Relaxed surfaces of YF2BrGeH4Si (P2/m)

Miller indices refer to the conventional cell with roughly a = 8.1 Å, b = 4.2 Å, c = 21.6 Å, beta = 95.4°. A slab's termination, or an adsorbate's site, needn't be the most stable one. Unless it was free, the lattice is the bulk crystal's, which may come from another functional.

A (001) slab (4 Br, 8 F, 4 Ge, 16 H, 4 Si and 4 Y atoms), relaxed in r2SCAN with the first 18 atoms held:
40
Lattice="4.1901 0 0 0 8.1087 0 0 0 33.9943" pbc="T T F"
H 2.095 2.885 12.598
H 0 6.96 12.943
H 2.095 0.471 12.963
H 0 4.584 13.174
Ge 2.095 1.815 13.694
Si 0 5.857 13.943
Si 0 1.977 14.921
Ge 2.095 6.002 15.177
H 0 3.27 15.652
H 0 0.902 15.949
H 2.095 7.342 15.916
H 2.095 4.926 16.268
Br 0 3.042 18.931
Br 0 7.094 18.924
Y 0 1.013 20.948
Y 0 5.068 20.949
F 2.095 1.013 21.285
F 2.095 5.068 21.286
H 2.095 3.024 7.777
H 0 7.043 7.958
H 2.095 0.602 8.074
H 0 4.667 8.199
Ge 2.095 1.925 8.843
Si 0 5.944 8.96
Si 0 2.068 10.071
Ge 2.095 6.088 10.188
H 0 3.357 10.812
H 2.095 7.425 10.933
H 0 0.984 11.09
H 2.095 5.01 11.277
F 0 3.04 21.959
F 0 7.096 21.956
F 0 1.013 23.311
F 0 5.068 23.311
F 2.095 3.035 23.983
F 2.095 7.09 23.982
Y 0 3.041 24.32
Y 0 7.095 24.32
Br 0 1.014 26.34
Br 0 5.068 26.34

A (001) slab (4 Br, 8 F, 4 Ge, 16 H, 4 Si and 4 Y atoms), relaxed in r2SCAN:
40
Lattice="4.1901 0 0 0 8.1087 0 0 0 35.3709" pbc="T T F"
H 2.095 0.949 7.64
H 2.095 3.391 7.564
H 0 5.053 8.286
H 0 7.437 8.284
Ge 2.095 2.198 8.523
Si 0 6.245 9.174
Si 0 2.241 9.761
Ge 2.095 6.289 10.412
H 0 3.468 10.6
H 0 1.085 10.699
H 2.095 7.575 11.24
H 2.095 5.137 11.421
Br 0 3.041 13.979
Br 0 7.095 13.98
Y 0 1.014 16
Y 0 5.068 16
F 2.095 1.014 16.337
F 2.095 5.068 16.338
F 0 3.041 17.009
F 0 7.095 17.009
F 0 1.014 18.362
F 0 5.068 18.362
F 2.095 3.04 19.033
F 2.095 7.095 19.034
Y 0 3.041 19.371
Y 0 7.095 19.37
Br 0 1.014 21.391
Br 0 5.068 21.392
H 2.095 2.972 23.95
H 2.095 0.534 24.131
H 0 7.023 24.672
H 0 4.641 24.771
Ge 2.095 1.82 24.959
Si 0 5.868 25.61
Si 0 1.863 26.197
Ge 2.095 5.91 26.848
H 0 0.672 27.087
H 0 3.055 27.085
H 2.095 7.16 27.731
H 2.095 4.718 27.807
